Relaxed structures from a DFT study of interstitial H in amorphous Ga-Zn oxide (Ga:Zn = 2:1)

They can include metastable forms and reference structures, such as a clean host or a free molecule. Learned potentials proposed many of the starting structures, and made any amorphous part.

A periodic cell (Ga48HO96Zn24, charge +1), relaxed in HSE06:
169
Lattice="12.7739 0 0 0 12.7739 0 0 0 12.7739" pbc="T T T"
Ga 11.613 9.304 0.001
Ga 8.911 1.663 0.082
Ga 0.827 4.545 0.121
O 7.062 4.898 0.315
Ga 5.015 11.623 0.359
Ga 3.552 5.552 0.541
Ga 9.099 11.476 0.495
O 3.14 11.639 0.559
Ga 4.233 8.547 0.726
Zn 3.392 2.901 1.012
O 10.889 7.928 1.024
H 3.077 12.56 0.956
O 0.127 10.106 1.099
Ga 2.011 10.17 1.14
Ga 7.116 8.962 1.173
O 9.723 0.276 1.263
O 12.495 0.959 1.289
Ga 11.526 6.23 1.29
O 7.802 2.41 1.447
O 7.783 10.644 1.403
O 2.173 4.508 1.463
O 3.069 1.159 1.616
Ga 6.455 3.775 1.707
Zn 8.345 5.865 1.695
O 12.569 3.917 1.807
O 10.11 5.156 1.903
O 5.546 12.456 1.866
Zn 1.373 0.612 1.994
O 8.26 7.761 2.032
O 5.605 8.375 2.073
O 4.193 5.912 2.34
O 3.057 9 2.283
Ga 11.089 0.71 2.393
O 4.966 3.004 2.394
Ga 9.845 8.458 2.498
O 10.412 10.171 2.505
O 12.723 6.489 2.645
O 1.374 11.541 2.735
Ga 12.283 10.642 2.818
Zn 4.558 1.12 2.941
Ga 11.051 3.863 2.856
O 6.99 5.127 2.921
Ga 8.43 1.771 3.097
O 10.26 2.214 3.089
Ga 1.018 4.645 3.09
Zn 3.012 7.219 3.232
Ga 6.54 11.911 3.295
Zn 6.025 6.899 3.385
O 8.188 12.753 3.537
Zn 3.989 4.37 3.584
O 11.494 12.191 3.585
Zn 4.593 9.458 3.671
O 2.237 3.381 3.841
Zn 9.594 11.418 3.828
O 10.298 7.459 4.027
O 12.749 9.261 4.045
O 6.274 10.311 4.039
Ga 12.169 7.433 4.109
O 1.898 5.982 4.167
O 12.042 4.278 4.355
Ga 2.155 11.855 4.365
O 5.518 0.304 4.472
O 7.58 2.562 4.461
O 4.463 7.603 4.619
O 2.779 0.759 4.734
Zn 7.141 4.403 4.747
O 7.346 7.546 4.819
O 3.443 10.648 4.814
O 5.165 4.476 5.183
Ga 1.969 2.4 5.326
Ga 8.966 6.905 5.302
Zn 7.403 9.432 5.262
O 9.111 10.38 5.349
Zn 7.058 1.032 5.5
O 0.778 11.595 5.583
O 8.742 5.101 5.663
O 0.252 1.833 5.806
Ga 0.284 9.796 5.799
Ga 1.284 5.929 5.872
O 12.634 7.123 5.861
Zn 4.274 0.402 6.075
Ga 12.002 3.514 6.052
O 10.294 2.678 6.428
Ga 4.318 7.181 6.367
Ga 12.713 0.174 6.509
Ga 4.909 3.309 6.536
O 0.989 4.255 6.48
Ga 3.314 10.298 6.599
O 8.264 0.109 6.667
O 3.193 2.672 6.714
Ga 10.209 10.847 6.723
O 10.932 12.562 6.671
O 1.76 9.314 6.755
O 11.604 9.703 6.818
O 5.681 1.604 6.892
O 9.492 7.732 6.873
O 2.627 6.622 6.961
Ga 9.664 1.133 7.218
Ga 9.397 4.247 7.189
O 4.23 8.876 7.265
O 11.241 4.755 7.435
Zn 11.401 7.767 7.405
O 6.923 9.649 7.374
O 3.423 11.94 7.405
O 5.651 6.831 7.686
O 5.933 3.895 7.923
Zn 7.555 11.582 7.923
Ga 8.506 8.782 7.981
Zn 2.165 3.666 8.055
Ga 1.922 8.008 8.074
O 8.407 2.606 8.247
O 9.25 10.456 8.298
O 0.497 12.715 8.278
Ga 5.707 8.606 8.37
Ga 6.553 2.048 8.547
O 8.412 5.316 8.478
Ga 6.557 5.463 8.537
O 0.173 8.145 8.667
Ga 2.213 12.126 8.841
O 0.575 2.919 8.858
Ga 12.152 4.264 8.987
O 6.919 0.212 9.119
O 10.272 0.94 9.062
O 10.592 7.286 9.42
O 7.743 7.875 9.389
Ga 11.826 0.016 9.529
O 3.124 4.528 9.5
O 2.044 10.445 9.552
O 2.678 7.549 9.672
Ga 9.481 2.45 9.782
O 0.337 5.658 9.805
Ga 9.015 6.52 9.782
Zn 0.199 9.903 9.782
O 11.473 11.05 9.781
O 2.688 0.731 9.937
O 10.744 3.73 10.031
O 5.154 9.138 10.008
O 5.531 2.344 10.07
Ga 12.235 7.233 10.196
Ga 2.193 5.877 10.287
Zn 1.244 1.952 10.368
O 6.303 5.254 10.429
Zn 9.714 10.569 10.353
Zn 4.437 0.886 10.495
Zn 4.599 3.944 10.6
O 7.704 10.651 10.61
Zn 3.178 9.203 10.65
Ga 7.119 12.409 10.829
O 12.515 0.763 11.02
O 8.282 2.653 11.21
Ga 6.545 9.351 11.164
O 9.035 5.55 11.344
O 12.484 8.638 11.319
Ga 7.634 4.35 11.409
O 5.458 12.507 11.6
Zn 10.6 4.429 11.862
O 8.457 0.056 11.987
O 0.833 2.916 12.061
O 2.051 5.751 12.083
Zn 6.205 6.498 12.085
O 7.277 8.088 12.252
O 10.2 10.386 12.278
O 12.05 5.566 12.443
Ga 12.179 1.817 12.47
O 4.343 4.016 12.535
O 4.454 6.989 12.542
O 2.755 9.185 12.512
O 10.526 2.596 12.647
O 5.476 9.895 12.726

A periodic cell (Ga48HO96Zn24, charge +1), relaxed in r2SCAN:
169
Lattice="12.7739 0 0 0 12.7739 0 0 0 12.7739" pbc="T T T"
Ga 8.982 1.67 0.107
Ga 0.884 4.565 0.104
O 7.111 4.908 0.334
O 2.801 11.582 0.445
Ga 4.623 11.735 0.358
Ga 9.204 11.487 0.505
Ga 3.611 5.579 0.571
Ga 4.237 8.562 0.744
O 10.848 7.891 1.004
Zn 3.435 2.918 1.06
O 0.068 10.034 1.079
Ga 1.95 10.039 1.078
O 9.877 0.261 1.238
O 12.687 0.873 1.241
Ga 7.13 8.899 1.169
Ga 11.536 6.21 1.262
Zn 1.686 0.148 1.393
O 7.804 10.634 1.404
O 7.871 2.407 1.471
O 2.212 4.59 1.477
O 3.13 1.251 1.719
Ga 6.497 3.769 1.718
Zn 8.382 5.846 1.718
O 12.612 3.918 1.784
O 10.131 5.108 1.859
O 5.45 12.361 1.881
O 8.281 7.749 2.026
O 5.63 8.45 2.126
O 3.067 8.979 2.287
Ga 11.28 0.703 2.368
O 4.267 5.928 2.405
O 5.058 2.981 2.481
Ga 9.871 8.458 2.511
O 10.379 10.198 2.469
O 12.718 6.487 2.623
O 1.336 11.423 2.745
Ga 6.873 11.615 2.724
Ga 11.092 3.838 2.833
Ga 12.303 10.621 2.815
O 7.036 5.124 2.949
Zn 4.57 1.063 2.956
Ga 8.499 1.747 3.116
O 10.344 2.163 3.08
Ga 1.047 4.693 3.075
Zn 3.032 7.237 3.259
Zn 6 6.882 3.397
O 8.194 12.707 3.446
Zn 4.043 4.349 3.599
O 11.521 12.177 3.606
Zn 4.582 9.532 3.66
O 2.276 3.482 3.883
Zn 9.682 11.464 3.891
O 10.29 7.43 4.02
Ga 12.172 7.384 4.126
O 12.682 9.229 4.062
O 6.227 10.544 4.063
O 1.853 6.072 4.175
O 12.04 4.298 4.35
Ga 2.098 11.92 4.321
O 7.588 2.475 4.487
O 4.476 7.677 4.631
H 5.39 12.074 4.561
O 5.345 0.278 4.658
Zn 7.158 4.339 4.745
O 2.696 0.791 4.822
O 7.331 7.63 4.786
O 3.445 10.73 4.792
O 5.199 4.511 5.21
Zn 7.357 9.516 5.228
Ga 1.916 2.454 5.314
Ga 8.929 6.927 5.287
O 9.111 10.375 5.339
Zn 7.017 0.945 5.513
O 0.76 11.593 5.592
O 8.716 5.114 5.652
O 0.203 1.844 5.807
Ga 0.239 9.804 5.799
Ga 1.284 5.927 5.891
O 12.599 7.087 5.894
Ga 11.975 3.508 6.038
Zn 4.057 0.609 6.31
O 10.246 2.674 6.394
Ga 4.315 7.208 6.368
Ga 12.688 0.175 6.505
O 1.016 4.224 6.459
Ga 4.929 3.358 6.573
Ga 3.271 10.34 6.565
O 8.231 0.064 6.689
O 3.217 2.635 6.717
O 1.741 9.305 6.709
Ga 10.178 10.842 6.75
O 10.895 12.562 6.651
O 5.698 1.642 6.931
O 9.473 7.738 6.861
O 11.587 9.707 6.874
O 2.64 6.609 6.969
Ga 9.626 1.131 7.211
Ga 9.381 4.247 7.175
O 4.17 8.908 7.28
O 11.24 4.742 7.413
Zn 11.388 7.744 7.418
O 6.877 9.677 7.377
O 3.378 11.94 7.465
O 5.644 6.878 7.699
O 5.925 3.941 7.979
Ga 8.451 8.764 7.958
Zn 7.515 11.593 8.014
Zn 2.175 3.644 8.057
Ga 1.947 8.034 8.06
O 8.404 2.605 8.248
O 9.204 10.44 8.319
O 0.454 12.687 8.284
Ga 5.647 8.656 8.388
O 8.423 5.302 8.479
Ga 6.557 2.083 8.587
Ga 6.57 5.521 8.557
O 0.194 8.132 8.664
O 0.564 2.892 8.809
Ga 2.159 12.1 8.884
Ga 12.157 4.253 8.965
O 10.25 0.926 9.058
O 6.915 0.254 9.186
O 10.642 7.222 9.376
O 7.75 7.833 9.379
Ga 11.802 0.008 9.546
O 3.159 4.479 9.497
O 2.72 7.529 9.644
O 1.985 10.41 9.57
Zn 0.123 9.884 9.739
Ga 9.493 2.449 9.779
O 0.38 5.621 9.777
Ga 9.047 6.51 9.77
O 11.412 11.045 9.82
O 2.662 0.757 9.905
O 10.756 3.733 10.029
O 5.08 9.183 10.024
O 5.561 2.377 10.134
Ga 12.273 7.188 10.194
Zn 1.233 1.977 10.346
Ga 2.235 5.858 10.253
Zn 9.627 10.561 10.337
Zn 4.39 0.96 10.489
O 6.329 5.272 10.455
O 7.613 10.713 10.622
Zn 4.617 3.969 10.66
Zn 3.102 9.174 10.675
Ga 7.035 12.472 10.923
O 12.52 0.778 11.012
O 8.323 2.645 11.234
Ga 6.394 9.495 11.239
O 12.471 8.616 11.297
Ga 7.672 4.348 11.425
O 9.07 5.563 11.354
O 5.339 12.565 11.644
Zn 10.642 4.423 11.865
O 0.875 2.94 12.034
O 8.399 0.055 12.091
O 2.131 5.74 12.053
Zn 6.28 6.524 12.051
O 7.237 8.193 12.224
O 10.123 10.301 12.251
O 12.096 5.587 12.403
Ga 12.253 1.812 12.503
O 2.683 8.967 12.511
O 4.416 4.03 12.604
O 4.555 6.992 12.601
O 10.594 2.607 12.68
Ga 11.575 9.252 12.743
O 5.337 10.007 12.769

A periodic cell (Ga48HO96Zn24, charge +1), relaxed in HSE06:
169
Lattice="12.7739 0 0 0 12.7739 0 0 0 12.7739" pbc="T T T"
Ga 8.984 1.669 0.099
Ga 0.882 4.554 0.119
O 7.114 4.899 0.325
Ga 4.627 11.723 0.353
Ga 9.193 11.491 0.489
O 2.81 11.572 0.463
Ga 3.606 5.567 0.569
Ga 4.245 8.556 0.744
O 10.863 7.882 1.008
Zn 3.433 2.914 1.058
O 0.082 10.024 1.088
Ga 1.96 10.028 1.076
O 9.878 0.255 1.222
O 12.687 0.864 1.232
Ga 7.138 8.886 1.164
Ga 11.541 6.199 1.278
Zn 1.693 0.142 1.408
O 7.813 10.62 1.399
O 7.882 2.401 1.466
O 2.213 4.58 1.482
O 3.135 1.248 1.725
Ga 6.516 3.764 1.713
Zn 8.392 5.836 1.716
O 12.621 3.914 1.806
O 10.141 5.103 1.881
O 5.474 12.36 1.857
O 8.297 7.743 2.007
O 5.639 8.445 2.119
O 3.076 8.973 2.282
Ga 11.281 0.692 2.352
O 4.263 5.918 2.404
O 5.074 2.979 2.457
Ga 9.881 8.444 2.507
O 10.398 10.174 2.482
O 12.712 6.484 2.637
Ga 6.878 11.603 2.711
Ga 11.101 3.831 2.845
Ga 12.315 10.613 2.821
O 1.338 11.425 2.76
Zn 4.607 1.06 2.921
O 7.042 5.118 2.939
Ga 8.514 1.728 3.101
O 10.352 2.154 3.063
Ga 1.055 4.685 3.085
Zn 3.041 7.224 3.262
Zn 6.002 6.884 3.395
O 8.201 12.693 3.419
Zn 4.058 4.333 3.594
O 11.521 12.171 3.587
Zn 4.571 9.532 3.667
O 2.28 3.485 3.901
Zn 9.688 11.452 3.879
O 10.293 7.433 4.023
Ga 12.173 7.39 4.131
O 12.695 9.228 4.073
O 6.219 10.549 4.05
O 1.844 6.072 4.175
Ga 2.091 11.921 4.336
O 12.039 4.285 4.361
O 7.612 2.461 4.47
O 5.345 0.277 4.649
O 4.474 7.674 4.638
H 5.405 12.077 4.55
Zn 7.177 4.322 4.73
O 7.341 7.64 4.772
O 3.43 10.729 4.81
O 2.679 0.786 4.851
O 5.222 4.47 5.196
Zn 7.355 9.526 5.222
Ga 1.917 2.453 5.325
Ga 8.928 6.931 5.282
O 9.101 10.398 5.346
Zn 7.012 0.957 5.51
O 0.747 11.598 5.598
O 8.718 5.121 5.651
O 0.207 1.853 5.83
Ga 0.244 9.811 5.805
Ga 1.281 5.928 5.887
O 12.6 7.088 5.893
Ga 11.979 3.511 6.049
Zn 4.055 0.608 6.31
O 10.246 2.684 6.411
Ga 4.303 7.236 6.378
Ga 12.684 0.181 6.513
O 1.014 4.236 6.467
Ga 4.931 3.354 6.573
Ga 3.268 10.349 6.582
O 8.229 0.083 6.693
O 3.218 2.65 6.72
O 1.737 9.324 6.735
O 10.894 12.568 6.66
Ga 10.175 10.851 6.75
O 5.695 1.643 6.931
O 9.462 7.746 6.852
O 11.576 9.712 6.851
O 2.627 6.635 6.96
Ga 9.625 1.139 7.215
Ga 9.388 4.26 7.17
O 4.185 8.925 7.277
O 11.242 4.741 7.418
Zn 11.377 7.76 7.404
O 6.88 9.678 7.378
O 3.372 11.944 7.478
O 5.633 6.88 7.698
O 5.916 3.943 7.978
Ga 8.451 8.77 7.954
Zn 7.52 11.601 8.006
Zn 2.178 3.658 8.061
Ga 1.918 8.03 8.062
O 8.394 2.606 8.257
O 9.203 10.441 8.317
O 0.45 12.697 8.288
Ga 5.657 8.655 8.387
O 8.415 5.306 8.465
Ga 6.564 5.519 8.547
Ga 6.554 2.078 8.586
O 0.173 8.153 8.662
O 0.572 2.918 8.829
Ga 2.153 12.112 8.892
Ga 12.156 4.264 8.971
O 10.251 0.939 9.056
O 6.905 0.246 9.19
O 10.621 7.237 9.372
O 7.745 7.832 9.362
Ga 11.796 0.016 9.544
O 3.148 4.511 9.501
O 2.686 7.538 9.645
O 1.978 10.435 9.594
Ga 9.489 2.457 9.774
O 0.36 5.645 9.786
Ga 9.035 6.509 9.759
Zn 0.124 9.901 9.767
O 11.407 11.059 9.821
O 2.661 0.759 9.913
O 10.752 3.736 10.019
O 5.089 9.176 10.021
O 5.547 2.373 10.118
Ga 12.252 7.213 10.174
Ga 2.214 5.87 10.269
Zn 9.633 10.554 10.342
Zn 1.228 1.977 10.353
O 6.337 5.269 10.446
Zn 4.396 0.947 10.487
Zn 4.613 3.973 10.644
O 7.615 10.708 10.639
Zn 3.103 9.181 10.668
Ga 7.032 12.462 10.922
O 12.513 0.783 11.006
O 8.327 2.651 11.231
Ga 6.391 9.492 11.242
O 9.068 5.558 11.336
O 12.451 8.618 11.299
Ga 7.673 4.35 11.417
O 5.338 12.548 11.639
Zn 10.644 4.419 11.855
O 0.872 2.933 12.047
Zn 6.266 6.514 12.047
O 8.39 0.059 12.089
O 2.119 5.735 12.065
O 7.222 8.185 12.221
O 10.133 10.304 12.261
O 12.094 5.561 12.431
Ga 12.253 1.804 12.502
O 2.698 8.97 12.51
O 4.399 4.027 12.588
O 4.548 6.982 12.613
O 10.595 2.595 12.664
Ga 11.579 9.251 12.758
O 5.338 10.001 12.768

A periodic cell (Ga48HO96Zn24, charge +1), relaxed in r2SCAN:
169
Lattice="12.7739 0 0 0 12.7739 0 0 0 12.7739" pbc="T T T"
Ga 11.516 9.284 0.023
O 5.315 9.924 0.022
Ga 8.95 1.659 0.108
Ga 0.8 4.448 0.122
O 7.147 4.933 0.351
O 2.776 11.524 0.367
Ga 4.615 11.666 0.359
Ga 3.626 5.402 0.458
Zn 3.892 2.599 0.638
Ga 9.076 11.484 0.585
Ga 4.2 8.431 0.734
O 10.787 7.899 1.04
O 2.333 3.864 1.124
O 0.064 10.015 1.108
Ga 1.943 10.001 1.054
O 9.868 0.264 1.23
O 12.716 0.937 1.191
Zn 1.71 0.142 1.294
Ga 11.538 6.249 1.315
Ga 7.052 8.998 1.252
O 7.912 2.436 1.498
O 7.736 10.685 1.541
O 3.216 1.196 1.571
Zn 8.373 5.928 1.701
Ga 6.584 3.799 1.76
O 12.678 4.1 1.879
O 10.115 5.144 1.899
O 5.401 12.315 1.86
H 2.16 3.454 1.996
O 8.204 7.8 2.132
O 5.57 8.281 2.101
Ga 11.306 0.694 2.314
O 3.867 5.799 2.259
O 3.043 8.96 2.286
O 5.083 2.993 2.355
Ga 9.814 8.496 2.545
O 10.408 10.201 2.496
O 12.671 6.574 2.729
O 1.347 11.474 2.705
Ga 11.057 3.85 2.819
Ga 12.32 10.656 2.824
Zn 4.551 1.052 2.945
O 7.009 5.205 2.965
Ga 8.554 1.744 3.122
O 10.402 2.164 3.057
Ga 6.602 11.811 3.132
Zn 2.985 7.217 3.248
Ga 0.789 4.845 3.419
Zn 4.048 4.308 3.507
Zn 6.171 7.009 3.519
O 8.215 12.73 3.485
Zn 4.553 9.482 3.637
O 11.532 12.207 3.589
O 2.159 3.537 3.775
Zn 9.659 11.464 3.852
O 6.275 10.262 4.006
O 10.266 7.5 4.074
O 12.719 9.316 4.114
Ga 12.129 7.529 4.205
O 1.804 6.152 4.308
Ga 2.141 11.919 4.269
O 5.582 0.258 4.425
O 11.963 4.321 4.391
O 7.723 2.551 4.498
O 4.472 7.573 4.614
O 2.846 0.804 4.661
Zn 7.181 4.374 4.751
O 3.44 10.702 4.771
O 7.351 7.612 4.966
O 5.202 4.417 5.109
Ga 2.001 2.409 5.211
Zn 7.401 9.523 5.318
Zn 7.079 0.984 5.445
Ga 8.979 6.939 5.375
O 9.137 10.407 5.356
O 0.822 11.668 5.575
O 8.753 5.122 5.67
O 0.283 1.888 5.767
Ga 0.282 9.894 5.851
Zn 4.326 0.352 6.001
Ga 1.252 6.074 6.04
O 12.553 7.189 5.962
Ga 12.022 3.54 6.115
O 10.313 2.694 6.438
Ga 4.314 7.224 6.384
Ga 12.718 0.232 6.484
Ga 4.913 3.302 6.503
O 0.967 4.347 6.481
O 3.168 2.738 6.639
Ga 3.317 10.33 6.551
O 8.248 0.1 6.686
O 10.93 12.613 6.652
O 1.764 9.344 6.761
Ga 10.194 10.897 6.757
O 5.686 1.598 6.86
O 9.513 7.786 6.927
O 11.624 9.794 6.911
O 2.646 6.69 7.066
Ga 9.641 1.155 7.215
Ga 9.409 4.26 7.194
O 4.227 8.921 7.283
O 6.907 9.696 7.411
O 3.433 11.961 7.384
O 11.237 4.789 7.464
Zn 11.402 7.852 7.498
O 5.644 6.862 7.704
O 5.903 3.92 7.917
Zn 2.139 3.684 8.006
Ga 8.49 8.818 8.015
Zn 7.53 11.611 7.991
O 8.397 2.609 8.234
Ga 1.97 8.124 8.172
O 9.227 10.501 8.338
O 0.471 12.672 8.253
Ga 5.701 8.634 8.412
Ga 6.55 2.028 8.52
O 8.43 5.327 8.466
Ga 6.58 5.486 8.51
O 0.52 2.896 8.741
O 0.199 8.167 8.736
Ga 2.2 12.092 8.809
Ga 12.14 4.265 9.016
O 10.238 0.916 9.068
O 6.925 0.233 9.18
O 10.607 7.301 9.443
O 7.733 7.871 9.399
O 3.068 4.498 9.501
O 2.041 10.389 9.526
Ga 11.789 12.735 9.492
O 2.693 7.524 9.748
Ga 9.458 2.437 9.784
Ga 9.024 6.529 9.781
Zn 0.172 9.91 9.843
O 11.417 11.01 9.83
O 2.642 0.736 9.875
O 0.333 5.643 9.853
O 5.524 2.33 10.032
O 10.721 3.719 10.039
O 5.108 9.162 10.043
Zn 1.185 1.937 10.261
Ga 2.18 5.855 10.34
Ga 12.24 7.225 10.251
Zn 4.659 3.986 10.433
O 6.354 5.274 10.412
Zn 9.63 10.584 10.394
Zn 4.377 0.915 10.456
Zn 3.166 9.189 10.709
O 7.615 10.693 10.65
Ga 7.01 12.444 10.922
O 12.536 0.672 10.974
O 8.284 2.641 11.233
Ga 6.423 9.45 11.273
Ga 7.658 4.354 11.428
O 9.061 5.565 11.35
O 12.451 8.641 11.369
O 5.3 12.506 11.618
O 0.585 3.007 11.815
Zn 10.636 4.429 11.865
O 8.337 0.059 12.118
Zn 6.297 6.536 12.065
O 2.072 5.654 12.165
O 7.257 8.189 12.311
O 10.089 10.357 12.31
Ga 12.165 1.738 12.399
O 4.572 3.998 12.385
O 12.062 5.594 12.463
O 4.525 6.891 12.528
O 2.659 8.891 12.511
O 10.557 2.601 12.687

A periodic cell (Ga48HO96Zn24, charge +1), relaxed in HSE06:
169
Lattice="12.7739 0 0 0 12.7739 0 0 0 12.7739" pbc="T T T"
Ga 11.522 9.282 0.035
O 5.309 9.93 0.017
Ga 8.949 1.657 0.1
Ga 0.801 4.436 0.135
O 7.151 4.925 0.34
O 2.783 11.512 0.39
Ga 4.617 11.669 0.362
Ga 3.624 5.41 0.454
Ga 9.068 11.485 0.57
Zn 3.879 2.614 0.65
Ga 4.21 8.438 0.734
O 10.809 7.889 1.044
O 2.327 3.866 1.144
O 0.076 10.008 1.116
Ga 1.95 9.987 1.052
O 9.857 0.259 1.225
O 12.707 0.918 1.181
Ga 7.067 8.987 1.246
Zn 1.712 0.135 1.31
Ga 11.546 6.236 1.331
O 7.916 2.43 1.489
O 7.75 10.667 1.525
O 3.226 1.183 1.56
Ga 6.594 3.796 1.748
Zn 8.382 5.914 1.701
O 5.424 12.313 1.85
O 12.684 4.091 1.898
O 10.125 5.139 1.921
H 2.151 3.459 2.012
O 8.223 7.791 2.111
O 5.582 8.287 2.095
Ga 11.3 0.683 2.301
O 5.097 2.992 2.34
O 3.87 5.792 2.254
O 3.052 8.953 2.281
Ga 9.826 8.481 2.539
O 10.426 10.177 2.51
O 12.666 6.562 2.747
O 1.344 11.477 2.723
Ga 11.065 3.841 2.83
Ga 12.328 10.649 2.831
Zn 4.576 1.052 2.918
O 10.404 2.157 3.038
O 7.013 5.196 2.952
Ga 8.561 1.728 3.105
Ga 6.594 11.817 3.147
Zn 2.994 7.205 3.248
Ga 0.788 4.832 3.433
Zn 4.054 4.298 3.499
Zn 6.173 7.011 3.512
O 8.213 12.723 3.472
Zn 4.545 9.482 3.646
O 11.525 12.2 3.573
O 2.159 3.529 3.788
Zn 9.657 11.451 3.84
O 6.264 10.27 4.009
O 10.27 7.5 4.076
O 12.729 9.313 4.123
Ga 12.13 7.533 4.208
O 1.803 6.142 4.306
Ga 2.133 11.919 4.285
O 5.581 0.262 4.423
O 11.966 4.304 4.4
O 7.744 2.54 4.481
O 4.471 7.571 4.619
O 2.834 0.799 4.685
Zn 7.196 4.359 4.733
O 3.428 10.703 4.787
O 7.362 7.617 4.946
O 5.218 4.389 5.094
Ga 2.002 2.406 5.223
Zn 7.398 9.527 5.312
Zn 7.078 0.996 5.441
Ga 8.979 6.94 5.369
O 9.128 10.426 5.363
O 0.81 11.67 5.582
O 8.754 5.128 5.67
O 0.288 1.893 5.791
Ga 0.285 9.896 5.854
Zn 4.323 0.358 6.004
Ga 1.254 6.076 6.033
O 12.56 7.19 5.959
Ga 12.026 3.541 6.126
Ga 4.31 7.246 6.389
Ga 12.712 0.234 6.491
O 10.314 2.701 6.457
Ga 4.916 3.307 6.503
O 0.963 4.36 6.49
O 3.171 2.759 6.638
Ga 3.314 10.336 6.565
O 8.244 0.118 6.695
O 10.927 12.616 6.661
O 1.761 9.361 6.783
Ga 10.19 10.902 6.757
O 5.685 1.605 6.858
O 9.503 7.791 6.916
O 11.615 9.796 6.89
O 2.639 6.713 7.056
Ga 9.64 1.161 7.221
Ga 9.415 4.271 7.189
O 4.241 8.934 7.275
O 6.91 9.694 7.413
O 3.429 11.963 7.394
O 11.239 4.786 7.468
Zn 11.393 7.862 7.482
O 5.64 6.867 7.701
O 5.903 3.928 7.909
Zn 2.144 3.699 8.01
Ga 8.489 8.82 8.01
Zn 7.535 11.616 7.99
O 8.389 2.608 8.243
Ga 1.946 8.119 8.171
O 9.226 10.497 8.335
O 0.466 12.682 8.257
Ga 5.707 8.634 8.411
Ga 6.55 2.027 8.517
O 8.428 5.327 8.457
Ga 6.58 5.489 8.502
O 0.183 8.182 8.73
O 0.53 2.92 8.758
Ga 2.192 12.1 8.814
Ga 12.14 4.275 9.02
O 10.238 0.927 9.067
O 6.902 0.225 9.185
O 10.594 7.31 9.435
O 7.732 7.864 9.381
O 3.065 4.528 9.504
O 2.031 10.41 9.544
Ga 11.782 12.742 9.489
O 2.662 7.531 9.748
Ga 9.457 2.444 9.781
Ga 9.018 6.528 9.77
O 11.412 11.022 9.829
O 2.644 0.735 9.878
O 0.317 5.66 9.864
Zn 0.168 9.922 9.859
O 5.508 2.332 10.01
O 10.721 3.719 10.03
O 5.113 9.156 10.039
Ga 12.225 7.246 10.231
Zn 1.181 1.934 10.265
Zn 4.39 0.896 10.434
Zn 4.656 3.991 10.429
O 6.362 5.272 10.403
Ga 2.164 5.863 10.353
Zn 9.634 10.576 10.402
Zn 3.162 9.192 10.703
O 7.613 10.691 10.662
Ga 7.006 12.438 10.923
O 12.528 0.677 10.966
O 8.287 2.648 11.228
O 9.063 5.56 11.333
Ga 6.413 9.457 11.278
Ga 7.663 4.357 11.418
O 12.435 8.641 11.368
O 5.303 12.506 11.622
O 0.597 2.991 11.837
Zn 10.641 4.423 11.857
O 8.337 0.061 12.108
Zn 6.288 6.53 12.056
O 2.066 5.646 12.174
O 7.239 8.189 12.303
O 10.101 10.358 12.32
Ga 12.166 1.728 12.399
O 4.555 4.008 12.38
O 12.063 5.565 12.491
O 4.524 6.896 12.538
O 2.67 8.891 12.511
O 10.556 2.583 12.665
